Relaxed structures: CaYPS

One point defect at a time was put into strained CaYPS: S vacancy; Ca vacancy; Y vacancy. The perfect cell has 32 atoms. Its lattice was held, and the atoms relaxed.

CaYPS (Pmmm), under -1.6% of biaxial strain in the (100) plane (on the ordered crystal's own axes), relaxed in PBEsol (VASP):
{"group": "Pmmm", "cell": {"a": 3.9, "b": 4.005, "c": 5.552}, "sites": [["Ca", "1h", 0.5, 0.5, 0.5], ["P", "1f", 0.5, 0.5, 0], ["S", "1c", 0, 0, 0.5], ["Y", "1a", 0, 0, 0]]}

A neutral S vacancy in CaYPS (Pmmm), under -1.6% of biaxial strain in the (100) plane (on the ordered crystal's own axes), 32-atom cell, relaxed in PBEsol (VASP):
{"group": "Fmmm", "cell": {"a": 11.103, "b": 15.6, "c": 16.019}, "sites": [["Ca", "16m", 0, 0.1258, 0.3743], ["Ca", "16m", 0, 0.1259, 0.1262], ["P", "32p", 0.2492, 0.1243, 0.1243], ["S", "4b", 0, 0, 0.5], ["S", "8c", 0, 0.25, 0.25], ["S", "8h", 0, 0.2489, 0], ["S", "8i", 0, 0, 0.2495], ["Y", "8d", 0.25, 0, 0.25], ["Y", "8e", 0.25, 0.25, 0], ["Y", "8f", 0.25, 0.25, 0.25], ["Y", "8g", 0.2413, 0, 0.5]]}

A neutral Ca vacancy in CaYPS (Pmmm), under -1.6% of biaxial strain in the (100) plane (on the ordered crystal's own axes), 32-atom cell, relaxed in PBEsol (VASP):
{"group": "Fmmm", "cell": {"a": 11.103, "b": 15.6, "c": 16.019}, "sites": [["Ca", "4b", 0, 0, 0.5], ["Ca", "8c", 0, 0.25, 0.25], ["Ca", "8h", 0, 0.247, 0], ["Ca", "8i", 0, 0, 0.249], ["P", "8d", 0.25, 0, 0.25], ["P", "8e", 0.25, 0.25, 0], ["P", "8f", 0.25, 0.25, 0.25], ["P", "8g", 0.2463, 0, 0], ["S", "16m", 0, 0.1247, 0.3758], ["S", "16m", 0, 0.1264, 0.1272], ["Y", "32p", 0.2457, 0.1244, 0.1244]]}

A neutral Y vacancy in CaYPS (Pmmm), under -1.6% of biaxial strain in the (100) plane (on the ordered crystal's own axes), 32-atom cell, relaxed in PBEsol (VASP):
{"group": "Fmmm", "cell": {"a": 11.103, "b": 15.6, "c": 16.019}, "sites": [["Ca", "32p", 0.2492, 0.123, 0.1231], ["P", "16m", 0, 0.1262, 0.3747], ["P", "16m", 0, 0.1271, 0.1285], ["S", "8d", 0.25, 0, 0.25], ["S", "8e", 0.25, 0.25, 0], ["S", "8f", 0.25, 0.25, 0.25], ["S", "8g", 0.2413, 0, 0.5], ["Y", "4b", 0, 0, 0.5], ["Y", "8c", 0, 0.25, 0.25], ["Y", "8h", 0, 0.2465, 0], ["Y", "8i", 0, 0, 0.2494]]}
